Relaxed structures from a DFT study of the reaction N-H* + SiMe3(OMe) → N-SiMe3* + MeOH (first ligand exchange) on β-Si3N4(0001) with 6.0 NH2 and 6.0 NH per nm²

They can include metastable forms and reference structures, such as a clean host or a free molecule. Learned potentials proposed many of the starting structures, and made any amorphous part.

A slab (C3H53N69Si46), relaxed in r2SCAN+rVV10 with the first 60 atoms held:
171
Lattice="13.1581 0 0 -6.5791 11.3953 0 0 0 27.5" pbc="T T F"
H 10.907 0.976 6
H 6.859 1.361 6
H 1.971 1.461 6
H 4.328 4.775 6
H 0.28 5.159 6
H 8.55 5.26 6
H -2.251 8.573 6
H 6.859 8.958 6
H 1.971 9.058 6
H 4.546 1.866 6.36
H -0.657 2.727 6.36
H 9.269 3.005 6.359
H -2.033 5.664 6.36
H 5.922 6.525 6.36
H 2.689 6.803 6.359
H 4.546 9.463 6.36
H -0.657 10.323 6.36
H -3.89 10.602 6.359
N 8.772 0 7.197
Si 10.487 0.212 7.197
Si 7.731 1.379 7.197
Si 1.52 2.207 7.197
N -0.203 2.392 7.197
N 4.609 2.426 7.197
N 8.752 2.779 7.197
N 2.193 3.798 7.197
Si 3.908 4.011 7.197
Si 1.152 5.177 7.197
Si 8.099 6.006 7.197
N -1.97 6.225 7.197
N 6.376 6.191 7.197
N 2.173 6.577 7.197
N -4.386 7.597 7.197
Si -2.672 7.809 7.197
Si 7.731 8.975 7.197
Si 1.52 9.804 7.197
N -0.203 9.989 7.197
N 4.609 10.023 7.197
N -4.406 10.375 7.197
N 4.386 0 8.649
N 10.985 1.02 8.649
N 1.97 1.372 8.649
N 6.783 1.406 8.649
Si 5.059 1.591 8.649
Si -1.152 2.42 8.649
Si 9.251 3.586 8.649
N -2.193 3.799 8.649
N 4.406 4.818 8.649
N 0.203 5.205 8.649
N 8.549 5.171 8.649
Si -1.52 5.389 8.649
Si 5.427 6.218 8.649
Si 2.672 7.384 8.649
N 4.386 7.597 8.649
N -2.173 8.617 8.649
N 1.97 8.969 8.649
N 6.782 9.003 8.649
Si 5.059 9.188 8.649
Si -1.152 10.017 8.649
Si -3.908 11.183 8.649
Si 10.493 0.2 10.102
Si 7.738 1.389 10.103
Si 1.506 2.208 10.101
N -0.218 2.393 10.093
N 4.618 2.413 10.094
N 8.76 2.791 10.094
N 2.193 3.799 10.133
Si 3.915 3.998 10.101
Si 1.159 5.189 10.101
Si 8.086 6.006 10.102
N -1.962 6.212 10.094
N 6.361 6.19 10.094
N 2.182 6.591 10.093
N -4.386 7.597 10.132
Si -2.665 7.798 10.102
Si 7.737 8.987 10.102
Si 1.505 9.801 10.108
N -0.219 9.989 10.094
N 4.616 10.009 10.095
N -4.4 10.389 10.093
N 2.193 11.393 10.135
N 4.383 0.001 11.643
N 10.993 1.001 11.554
N 1.952 1.375 11.555
N 6.796 1.421 11.558
Si 5.077 1.585 11.555
Si -1.163 2.409 11.553
Si 9.246 3.601 11.556
N -2.193 3.799 11.647
N 4.415 4.798 11.556
N 0.217 5.224 11.557
N 8.531 5.174 11.556
Si -1.505 5.387 11.557
Si 5.418 6.205 11.555
Si 2.671 7.401 11.551
N 4.388 7.597 11.648
N -2.167 8.6 11.555
N 1.942 8.969 11.571
N 6.793 9.019 11.557
Si 5.073 9.186 11.557
Si -1.164 10.008 11.555
Si -3.913 11.198 11.554
N -0.149 2.436 12.928
N 4.566 2.447 12.939
N 8.755 2.725 12.938
N 6.422 6.22 12.938
N -2.019 6.252 12.938
N 2.206 6.498 12.933
N -0.163 10.042 12.936
N 4.552 10.049 12.94
N -4.405 10.321 12.937
Si 10.476 0.234 13.022
Si 7.723 1.365 13.025
Si 1.541 2.206 13.018
Si 3.905 4.018 13.018
Si 1.148 5.151 13.016
Si 8.117 6.006 13.02
Si -2.684 7.826 13.017
Si 7.723 8.96 13.019
Si 1.528 9.813 13.042
N 8.773 0.003 13.2
N 2.2 3.794 13.186
N 8.77 7.597 13.183
H 4.151 1.814 13.622
H 9.516 2.675 13.615
H -0.489 3.116 13.607
H -2.436 5.62 13.62
H 2.999 6.384 13.568
H 6.083 6.898 13.619
H 4.147 9.414 13.625
H -3.644 10.271 13.615
H -0.51 10.718 13.615
H 1.881 7.899 14.142
N 10.944 1.163 14.396
N 6.723 1.301 14.434
N 2.096 1.371 14.425
N 4.342 4.93 14.419
N 0.146 5.096 14.421
N 8.678 5.175 14.426
N -2.245 8.737 14.414
N 1.991 8.884 14.412
N 6.717 8.896 14.427
H 11.924 1.391 14.481
H -1.267 8.955 14.539
H 1.79 0.417 14.552
H 6.058 2.049 14.57
H 8.374 4.221 14.558
H 5.32 5.137 14.56
H -0.521 5.844 14.552
H 6.064 9.657 14.551
H 10.557 0.857 15.275
H 7.22 1.087 15.287
H 2.031 1.9 15.283
H 3.891 4.644 15.277
H 0.629 4.871 15.278
H 8.614 5.707 15.283
H -2.665 8.428 15.279
H 7.219 8.701 15.283
Si 1.955 9.029 16.127
H 3.657 7.248 16.416
H -0.266 10.144 16.379
H 4.021 10.401 16.366
H 9.147 0.02 16.466
H 2.027 6.581 16.478
H -0.398 8.403 16.64
C 2.999 10.451 16.749
C 2.647 7.424 16.796
C 0.231 9.278 16.825
H 3.049 10.427 17.841
H 2.683 7.418 17.888
H 0.266 9.437 17.907

A slab (C3H53N69Si46), relaxed in r2SCAN+rVV10 with the first 60 atoms held:
171
Lattice="13.1581 0 0 -6.5791 11.3953 0 0 0 27.5" pbc="T T F"
H 10.907 0.976 6
H 6.859 1.361 6
H 1.971 1.461 6
H 4.328 4.775 6
H 0.28 5.159 6
H 8.55 5.26 6
H -2.251 8.573 6
H 6.859 8.958 6
H 1.971 9.058 6
H 4.546 1.866 6.36
H -0.657 2.727 6.36
H 9.269 3.005 6.359
H -2.033 5.664 6.36
H 5.922 6.525 6.36
H 2.689 6.803 6.359
H 4.546 9.463 6.36
H -0.657 10.323 6.36
H -3.89 10.602 6.359
N 8.772 0 7.197
Si 10.487 0.212 7.197
Si 7.731 1.379 7.197
Si 1.52 2.207 7.197
N -0.203 2.392 7.197
N 4.609 2.426 7.197
N 8.752 2.779 7.197
N 2.193 3.798 7.197
Si 3.908 4.011 7.197
Si 1.152 5.177 7.197
Si 8.099 6.006 7.197
N -1.97 6.225 7.197
N 6.376 6.191 7.197
N 2.173 6.577 7.197
N -4.386 7.597 7.197
Si -2.672 7.809 7.197
Si 7.731 8.975 7.197
Si 1.52 9.804 7.197
N -0.203 9.989 7.197
N 4.609 10.023 7.197
N -4.406 10.375 7.197
N 4.386 0 8.649
N 10.985 1.02 8.649
N 1.97 1.372 8.649
N 6.783 1.406 8.649
Si 5.059 1.591 8.649
Si -1.152 2.42 8.649
Si 9.251 3.586 8.649
N -2.193 3.799 8.649
N 4.406 4.818 8.649
N 0.203 5.205 8.649
N 8.549 5.171 8.649
Si -1.52 5.389 8.649
Si 5.427 6.218 8.649
Si 2.672 7.384 8.649
N 4.386 7.597 8.649
N -2.173 8.617 8.649
N 1.97 8.969 8.649
N 6.782 9.003 8.649
Si 5.059 9.188 8.649
Si -1.152 10.017 8.649
Si -3.908 11.183 8.649
Si 10.492 0.2 10.103
Si 7.739 1.389 10.102
Si 1.505 2.207 10.102
N -0.22 2.39 10.095
N 4.617 2.414 10.093
N 8.761 2.79 10.093
N 2.193 3.798 10.131
Si 3.914 3.999 10.101
Si 1.159 5.189 10.101
Si 8.086 6.007 10.101
N -1.962 6.211 10.094
N 6.361 6.191 10.094
N 2.181 6.592 10.094
N -4.385 7.597 10.132
Si -2.664 7.798 10.103
Si 7.738 8.987 10.101
Si 1.505 9.801 10.108
N -0.219 9.988 10.094
N 4.617 10.009 10.096
N -4.399 10.388 10.093
N 2.193 11.392 10.136
N 4.384 0.001 11.641
N 10.988 0.999 11.559
N 1.949 1.374 11.556
N 6.795 1.423 11.554
Si 5.076 1.586 11.552
Si -1.165 2.405 11.557
Si 9.246 3.6 11.554
N 10.965 3.796 11.646
N 4.413 4.8 11.555
N 0.215 5.218 11.554
N 8.532 5.174 11.555
Si -1.506 5.383 11.554
Si 5.418 6.207 11.556
Si 2.669 7.401 11.554
N -2.164 8.599 11.557
N 1.942 8.97 11.571
N 6.796 9.018 11.558
Si 5.077 9.186 11.558
Si -1.163 10.008 11.555
Si -3.912 11.198 11.554
N 4.388 7.598 11.652
N -0.158 2.418 12.938
N 4.555 2.448 12.931
N 8.754 2.724 12.934
N -2.017 6.247 12.936
N 6.425 6.22 12.937
N 2.198 6.495 12.932
N -0.163 10.04 12.935
N 4.558 10.052 12.941
N -4.399 10.32 12.936
Si 10.47 0.232 13.027
Si 7.717 1.367 13.022
Si 1.535 2.201 13.021
Si 3.896 4.018 13.013
Si 1.142 5.147 13.015
Si 8.12 6.006 13.019
Si -2.676 7.822 13.02
Si 7.731 8.958 13.017
Si 1.527 9.812 13.044
N 8.767 0.003 13.205
N 2.193 3.79 13.184
N -4.38 7.595 13.183
H 4.145 1.813 13.615
H 9.508 2.685 13.618
H -0.499 3.092 13.623
H -2.432 5.614 13.619
H 2.986 6.39 13.575
H 6.09 6.903 13.616
H 4.172 9.413 13.633
H -3.645 10.282 13.621
H -0.514 10.71 13.618
H 1.84 7.9 14.172
N 10.912 1.141 14.426
N 6.7 1.326 14.412
N 2.096 1.371 14.429
N 4.339 4.926 14.42
N 0.138 5.091 14.42
N 8.678 5.173 14.426
N -2.223 8.718 14.428
N 1.976 8.885 14.417
N 6.729 8.887 14.423
H 6.039 2.079 14.53
H 5.32 5.133 14.542
H -0.523 5.846 14.537
H -1.239 8.919 14.547
H 1.779 0.423 14.57
H 11.887 1.347 14.584
H 8.362 4.224 14.564
H 6.073 9.641 14.566
H 10.435 0.883 15.278
H 7.152 1.082 15.279
H 2.036 1.911 15.282
H 3.924 4.588 15.278
H 0.641 4.914 15.279
H 8.626 5.709 15.28
H -2.638 8.388 15.288
H 7.219 8.664 15.278
Si 2.213 9.074 16.111
H 4.441 10.203 16.114
H 4.611 8.451 16.204
H 2.155 6.633 16.474
H 0.236 10.552 16.488
H 8.325 0.077 16.581
C 4.018 9.298 16.56
H 0.553 7.327 16.738
C 1.271 10.521 16.834
C 1.622 7.485 16.907
H 4.146 9.373 17.644
H 1.26 10.454 17.925
H 1.801 7.478 17.984

A slab (C3H53N69Si46), relaxed in r2SCAN+rVV10 with the first 60 atoms held:
171
Lattice="13.1581 0 0 -6.5791 11.3953 0 0 0 27.5" pbc="T T F"
H 10.907 0.976 6
H 6.859 1.361 6
H 1.971 1.461 6
H 4.328 4.775 6
H 0.28 5.159 6
H 8.55 5.26 6
H -2.251 8.573 6
H 6.859 8.958 6
H 1.971 9.058 6
H 4.546 1.866 6.36
H -0.657 2.727 6.36
H 9.268 3.005 6.359
H -2.033 5.664 6.36
H 5.922 6.525 6.36
H 2.69 6.803 6.359
H 4.546 9.463 6.36
H -0.657 10.323 6.36
H -3.89 10.602 6.359
N 8.772 0 7.197
Si 10.487 0.212 7.197
Si 7.731 1.378 7.197
Si 1.52 2.207 7.197
N -0.203 2.392 7.197
N 4.609 2.426 7.197
N 8.752 2.779 7.197
N 2.193 3.798 7.197
Si 3.908 4.011 7.197
Si 1.152 5.177 7.197
Si 8.099 6.006 7.197
N -1.97 6.225 7.197
N 6.376 6.19 7.197
N 2.173 6.577 7.197
N -4.386 7.597 7.197
Si -2.672 7.809 7.197
Si 7.731 8.975 7.197
Si 1.52 9.804 7.197
N -0.203 9.989 7.197
N 4.609 10.023 7.197
N -4.406 10.375 7.197
N 4.386 0 8.649
N 10.985 1.02 8.649
N 1.97 1.372 8.649
N 6.782 1.406 8.649
Si 5.059 1.591 8.649
Si -1.152 2.42 8.649
Si 9.251 3.586 8.649
N -2.193 3.798 8.649
N 4.406 4.818 8.649
N 0.203 5.205 8.649
N 8.549 5.171 8.649
Si -1.52 5.39 8.649
Si 5.427 6.218 8.649
Si 2.672 7.384 8.649
N 4.386 7.597 8.649
N -2.173 8.617 8.649
N 1.97 8.969 8.649
N 6.782 9.003 8.649
Si 5.059 9.188 8.649
Si -1.152 10.017 8.649
Si -3.908 11.183 8.649
Si 10.492 0.2 10.103
Si 7.738 1.389 10.102
Si 1.505 2.207 10.102
N -0.22 2.39 10.096
N 4.617 2.414 10.093
N 8.761 2.79 10.093
N 2.193 3.799 10.132
Si 3.914 3.998 10.101
Si 1.159 5.189 10.101
Si 8.086 6.007 10.102
N -1.963 6.211 10.095
N 6.36 6.191 10.095
N 2.181 6.591 10.095
N -4.386 7.597 10.132
Si -2.664 7.798 10.103
Si 7.738 8.987 10.101
Si 1.505 9.801 10.109
N -0.219 9.988 10.094
N 4.617 10.009 10.096
N -4.399 10.388 10.093
N 2.192 11.393 10.136
N 4.384 0.002 11.641
N 10.988 0.999 11.56
N 1.949 1.374 11.556
N 6.795 1.424 11.555
Si 5.076 1.586 11.553
Si -1.165 2.405 11.558
Si 9.246 3.6 11.554
N -2.193 3.796 11.647
N 4.411 4.801 11.556
N 0.215 5.218 11.555
N 8.532 5.174 11.555
Si -1.506 5.383 11.555
Si 5.418 6.206 11.556
Si 2.668 7.402 11.554
N -2.165 8.599 11.557
N 1.942 8.971 11.572
N 6.796 9.018 11.557
Si 5.076 9.186 11.558
Si -1.164 10.009 11.555
Si -3.912 11.199 11.554
N 4.387 7.598 11.652
N -0.158 2.418 12.938
N 4.554 2.449 12.932
N 8.755 2.724 12.935
N -2.016 6.248 12.936
N 6.424 6.219 12.938
N 2.197 6.496 12.932
N -0.164 10.04 12.935
N 4.557 10.051 12.941
N -4.399 10.32 12.936
Si 10.47 0.231 13.027
Si 7.718 1.368 13.023
Si 1.535 2.202 13.021
Si 3.895 4.019 13.014
Si 1.141 5.148 13.016
Si 8.12 6.006 13.019
Si -2.676 7.823 13.02
Si 7.731 8.958 13.016
Si 1.526 9.812 13.045
N 8.767 0.003 13.206
N 2.192 3.791 13.184
N -4.381 7.595 13.182
H 4.142 1.814 13.615
H 9.509 2.685 13.619
H -0.5 3.091 13.624
H -2.429 5.616 13.621
H 2.983 6.392 13.577
H 6.089 6.901 13.617
H 4.174 9.411 13.633
H -3.642 10.278 13.618
H -0.514 10.712 13.617
H 1.833 7.901 14.178
N 10.915 1.136 14.428
N 6.698 1.327 14.411
N 2.096 1.37 14.428
N 4.335 4.928 14.422
N 0.139 5.091 14.421
N 8.678 5.173 14.427
N -2.227 8.72 14.428
N 1.972 8.887 14.42
N 6.731 8.888 14.422
H 6.034 2.079 14.523
H 5.317 5.133 14.546
H -0.52 5.847 14.545
H 1.787 0.418 14.561
H 11.892 1.34 14.579
H 8.363 4.224 14.565
H -1.245 8.919 14.557
H 6.075 9.642 14.566
H 10.449 0.865 15.282
H 7.147 1.086 15.281
H 2.03 1.904 15.284
H 3.92 4.587 15.278
H 0.64 4.905 15.279
H 8.626 5.71 15.281
H -2.655 8.397 15.285
H 7.22 8.664 15.278
Si 2.224 9.078 16.112
H 4.483 10.139 16.133
H 4.607 8.381 16.173
H 8.423 0.105 16.505
H 2.083 6.646 16.52
H 0.303 10.624 16.526
C 4.038 9.233 16.555
H 0.501 7.396 16.743
C 1.354 10.576 16.822
C 1.571 7.523 16.927
H 4.173 9.274 17.639
H 1.397 10.551 17.914
H 1.734 7.532 18.007

A slab (C3H53N69Si46), relaxed in r2SCAN+rVV10 with the first 60 atoms held:
171
Lattice="13.1581 0 0 -6.5791 11.3953 0 0 0 27.5" pbc="T T F"
H 10.907 0.976 6
H 6.859 1.361 6
H 1.971 1.461 6
H 4.328 4.775 6
H 0.28 5.159 6
H 8.55 5.26 6
H -2.251 8.573 6
H 6.859 8.958 6
H 1.971 9.058 6
H 4.546 1.866 6.36
H -0.657 2.727 6.36
H 9.268 3.005 6.359
H -2.033 5.664 6.36
H 5.922 6.525 6.36
H 2.69 6.803 6.359
H 4.546 9.463 6.36
H -0.657 10.323 6.36
H -3.89 10.602 6.359
N 8.772 0 7.197
Si 10.487 0.212 7.197
Si 7.731 1.378 7.197
Si 1.52 2.207 7.197
N -0.203 2.392 7.197
N 4.609 2.426 7.197
N 8.752 2.779 7.197
N 2.193 3.798 7.197
Si 3.908 4.011 7.197
Si 1.152 5.177 7.197
Si 8.099 6.006 7.197
N -1.97 6.225 7.197
N 6.376 6.19 7.197
N 2.173 6.577 7.197
N -4.386 7.597 7.197
Si -2.672 7.809 7.197
Si 7.731 8.975 7.197
Si 1.52 9.804 7.197
N -0.203 9.989 7.197
N 4.609 10.023 7.197
N -4.406 10.375 7.197
N 4.386 0 8.649
N 10.985 1.02 8.649
N 1.97 1.372 8.649
N 6.782 1.406 8.649
Si 5.059 1.591 8.649
Si -1.152 2.42 8.649
Si 9.251 3.586 8.649
N -2.193 3.798 8.649
N 4.406 4.818 8.649
N 0.203 5.205 8.649
N 8.549 5.171 8.649
Si -1.52 5.39 8.649
Si 5.427 6.218 8.649
Si 2.672 7.384 8.649
N 4.386 7.597 8.649
N -2.173 8.617 8.649
N 1.97 8.969 8.649
N 6.782 9.003 8.649
Si 5.059 9.188 8.649
Si -1.152 10.017 8.649
Si -3.908 11.183 8.649
Si 10.492 0.2 10.102
Si 7.738 1.389 10.103
Si 1.506 2.208 10.102
N -0.219 2.393 10.094
N 4.617 2.413 10.095
N 8.76 2.791 10.094
N 2.193 3.799 10.133
Si 3.915 3.998 10.102
Si 1.159 5.189 10.102
Si 8.086 6.006 10.102
N -1.962 6.212 10.095
N 6.361 6.19 10.094
N 2.182 6.591 10.094
N -4.386 7.597 10.133
Si -2.665 7.798 10.102
Si 7.737 8.987 10.102
Si 1.505 9.801 10.109
N -0.219 9.988 10.095
N 4.615 10.009 10.096
N -4.4 10.389 10.094
N 2.193 11.393 10.136
N 4.383 0.001 11.643
N 10.992 1.001 11.555
N 1.952 1.375 11.555
N 6.796 1.421 11.558
Si 5.076 1.585 11.555
Si -1.164 2.409 11.554
Si 9.246 3.601 11.556
N -2.193 3.799 11.648
N 4.415 4.798 11.557
N 0.217 5.224 11.557
N 8.53 5.174 11.556
Si -1.505 5.387 11.558
Si 5.418 6.205 11.556
Si 2.671 7.401 11.551
N 4.388 7.597 11.648
N -2.167 8.601 11.555
N 1.942 8.969 11.571
N 6.793 9.019 11.557
Si 5.074 9.185 11.558
Si -1.164 10.008 11.555
Si -3.913 11.198 11.555
N -0.15 2.434 12.93
N 4.565 2.446 12.939
N 8.754 2.725 12.938
N 6.422 6.22 12.938
N -2.019 6.253 12.938
N 2.206 6.497 12.933
N -0.163 10.042 12.936
N 4.552 10.049 12.941
N -4.406 10.322 12.937
Si 10.475 0.234 13.023
Si 7.722 1.365 13.025
Si 1.541 2.206 13.019
Si 3.904 4.017 13.018
Si 1.148 5.151 13.016
Si 8.117 6.007 13.02
Si -2.685 7.826 13.017
Si 7.723 8.96 13.019
Si 1.528 9.813 13.043
N 8.772 0.003 13.2
N 2.199 3.794 13.186
N 8.769 7.597 13.182
H 4.147 1.813 13.621
H 9.516 2.674 13.616
H -0.49 3.113 13.609
H -2.435 5.621 13.622
H 3 6.382 13.567
H 6.084 6.899 13.619
H 4.147 9.414 13.626
H -3.646 10.272 13.616
H -0.51 10.718 13.615
H 1.886 7.898 14.133
N 10.94 1.161 14.399
N 6.722 1.299 14.433
N 2.096 1.372 14.426
N 4.343 4.929 14.419
N 0.147 5.097 14.422
N 8.679 5.177 14.427
N -2.246 8.738 14.415
N 1.993 8.882 14.41
N 6.718 8.896 14.428
H 11.92 1.386 14.494
H -1.267 8.95 14.541
H 1.788 0.42 14.559
H 6.055 2.045 14.572
H 8.376 4.223 14.56
H 5.322 5.137 14.558
H -0.516 5.847 14.558
H 6.065 9.657 14.555
H 10.54 0.862 15.276
H 7.213 1.076 15.287
H 2.039 1.905 15.282
H 3.896 4.64 15.278
H 0.63 4.866 15.278
H 8.618 5.709 15.283
H -2.667 8.425 15.279
H 7.221 8.698 15.283
Si 1.959 9.006 16.127
H 9.051 0.029 16.416
H 2.202 6.562 16.426
H 3.78 7.346 16.419
H -0.313 10.001 16.444
H 3.959 10.457 16.421
H -0.359 8.242 16.598
C 2.752 7.44 16.779
C 0.227 9.133 16.837
C 2.918 10.485 16.753
H 2.915 10.497 17.846
H 2.764 7.411 17.871
H 0.257 9.227 17.926
